Relaxed surfaces of BaGe3Mn4Fe (P4/mmm)

Miller indices refer to the conventional cell with roughly a = 4.2 Å, c = 8.8 Å. A slab's termination, or an adsorbate's site, needn't be the most stable one. Unless it was free, the lattice is the bulk crystal's, which may come from another functional.

A (001) slab with Ge2 beyond the crystal's formula (4 Ba, 4 Fe, 14 Ge and 16 Mn atoms), relaxed in r2SCAN:
38
Lattice="5.9415 0 0 0 5.9415 0 0 0 34.8264" pbc="T T F"
Ba 2.971 2.971 8.207
Ge 0 0 9.165
Ge 2.971 0 9.711
Ge 0 2.971 9.711
Mn 1.473 1.473 11.118
Mn 4.469 1.473 11.118
Mn 1.473 4.469 11.118
Mn 4.469 4.469 11.118
Fe 2.971 0 12.612
Fe 0 2.971 12.612
Ge 2.971 2.971 12.596
Ge 0 0 12.725
Mn 1.504 1.504 14.15
Mn 4.437 1.504 14.15
Mn 1.504 4.437 14.15
Mn 4.437 4.437 14.15
Ge 2.971 0 15.514
Ge 0 2.971 15.514
Ba 0 0 17.414
Ba 2.971 2.971 17.414
Ge 2.971 0 19.315
Ge 0 2.971 19.315
Mn 1.504 1.504 20.678
Mn 4.437 1.504 20.678
Mn 1.504 4.437 20.678
Mn 4.437 4.437 20.678
Ge 0 0 22.103
Fe 2.971 0 22.216
Fe 0 2.971 22.216
Ge 2.971 2.971 22.232
Mn 1.473 1.473 23.71
Mn 4.469 1.473 23.71
Mn 1.473 4.469 23.71
Mn 4.469 4.469 23.71
Ge 2.971 0 25.117
Ge 0 2.971 25.117
Ge 0 0 25.664
Ba 2.971 2.971 26.622

A (001) slab with Fe2 beyond the crystal's formula (4 Ba, 6 Fe, 12 Ge and 16 Mn atoms, net moment 4.3 μB), relaxed in r2SCAN:
38
Lattice="5.9415 0 0 0 5.9415 0 0 0 34.8264" pbc="T T F"
Ba 2.971 2.971 8.272
Fe 0 0 9.737
Ge 2.971 0 9.745
Ge 0 2.971 9.745
Mn 1.529 1.529 11.158
Mn 4.412 1.529 11.158
Mn 1.529 4.412 11.158
Mn 4.412 4.412 11.158
Ge 0 0 12.632
Fe 2.971 0 12.643
Fe 0 2.971 12.643
Ge 2.971 2.971 12.743
Mn 1.47 1.47 14.169
Mn 4.471 1.47 14.169
Mn 1.47 4.471 14.169
Mn 4.471 4.471 14.169
Ge 2.971 0 15.526
Ge 0 2.971 15.526
Ba 2.971 2.971 17.442
Ba 0 0 17.455
Ge 2.971 0 19.319
Ge 0 2.971 19.319
Mn 1.477 1.477 20.687
Mn 4.465 1.477 20.687
Mn 1.477 4.465 20.687
Mn 4.465 4.465 20.687
Ge 2.971 2.971 22.15
Ge 0 0 22.22
Fe 2.971 0 22.165
Fe 0 2.971 22.165
Mn 1.516 1.516 23.651
Mn 4.426 1.516 23.651
Mn 1.516 4.426 23.651
Mn 4.426 4.426 23.651
Fe 0 0 24.988
Ge 2.971 0 25.044
Ge 0 2.971 25.044
Ba 2.971 2.971 26.499

A (001) slab with Ba beyond the crystal's formula (3 Ba, 2 Fe, 6 Ge and 8 Mn atoms), relaxed in r2SCAN:
19
Lattice="4.2013 0 0 0 4.2013 0 0 0 34.8264" pbc="T T F"
Ba 0 0 8.207
Ge 2.101 2.101 9.758
Mn 2.101 0 11.166
Mn 0 2.101 11.166
Fe 2.101 2.101 12.648
Ge 0 0 12.675
Mn 2.101 0 14.156
Mn 0 2.101 14.156
Ge 2.101 2.101 15.518
Ba 0 0 17.413
Ge 2.101 2.101 19.307
Mn 2.101 0 20.67
Mn 0 2.101 20.67
Ge 0 0 22.15
Fe 2.101 2.101 22.178
Mn 2.101 0 23.66
Mn 0 2.101 23.66
Ge 2.101 2.101 25.068
Ba 0 0 26.619

A (001) slab with Mn2 beyond the crystal's formula (4 Ba, 4 Fe, 12 Ge and 18 Mn atoms, net moment 10.1 μB), relaxed in r2SCAN:
38
Lattice="5.9415 0 0 0 5.9415 0 0 0 34.8264" pbc="T T F"
Ba 2.971 2.971 8.223
Mn 0 0 9.561
Ge 2.971 0 9.696
Ge 0 2.971 9.696
Mn 1.519 1.519 11.132
Mn 4.423 1.519 11.132
Mn 1.519 4.423 11.132
Mn 4.423 4.423 11.132
Ge 0 0 12.64
Fe 2.971 0 12.618
Fe 0 2.971 12.618
Ge 2.971 2.971 12.708
Mn 1.476 1.476 14.143
Mn 4.466 1.476 14.143
Mn 1.476 4.466 14.143
Mn 4.466 4.466 14.143
Ge 2.971 0 15.496
Ge 0 2.971 15.496
Ba 0 0 17.411
Ba 2.971 2.971 17.401
Ge 2.971 0 19.281
Ge 0 2.971 19.281
Mn 1.485 1.485 20.648
Mn 4.456 1.485 20.648
Mn 1.485 4.456 20.648
Mn 4.456 4.456 20.648
Ge 0 0 22.133
Ge 2.971 2.971 22.135
Fe 2.971 0 22.175
Fe 0 2.971 22.175
Mn 1.5 1.5 23.668
Mn 4.442 1.5 23.668
Mn 1.5 4.442 23.668
Mn 4.442 4.442 23.668
Ge 2.971 0 25.125
Ge 0 2.971 25.125
Mn 0 0 25.702
Ba 2.971 2.971 26.641

A (001) slab (4 Ba, 4 Fe, 12 Ge and 16 Mn atoms), relaxed in r2SCAN:
36
Lattice="5.9415 0 0 0 5.9415 0 0 0 34.8264" pbc="T T F"
Ba 0 0 8.315
Ge 2.971 0 9.784
Ge 0 2.971 9.784
Mn 1.501 1.501 11.163
Mn 4.44 1.501 11.163
Mn 1.501 4.44 11.163
Mn 4.44 4.44 11.163
Ge 0 0 12.651
Fe 2.971 0 12.66
Fe 0 2.971 12.66
Ge 2.971 2.971 12.678
Mn 1.481 1.481 14.158
Mn 4.46 1.481 14.158
Mn 1.481 4.46 14.158
Mn 4.46 4.46 14.158
Ge 2.971 0 15.52
Ge 0 2.971 15.52
Ba 0 0 17.42
Ba 2.971 2.971 17.408
Ge 2.971 0 19.307
Ge 0 2.971 19.307
Mn 1.489 1.489 20.669
Mn 4.452 1.489 20.669
Mn 1.489 4.452 20.669
Mn 4.452 4.452 20.669
Ge 0 0 22.148
Fe 2.971 0 22.167
Fe 0 2.971 22.167
Ge 2.971 2.971 22.176
Mn 1.469 1.469 23.663
Mn 4.472 1.469 23.663
Mn 1.469 4.472 23.663
Mn 4.472 4.472 23.663
Ge 2.971 0 25.042
Ge 0 2.971 25.042
Ba 2.971 2.971 26.511
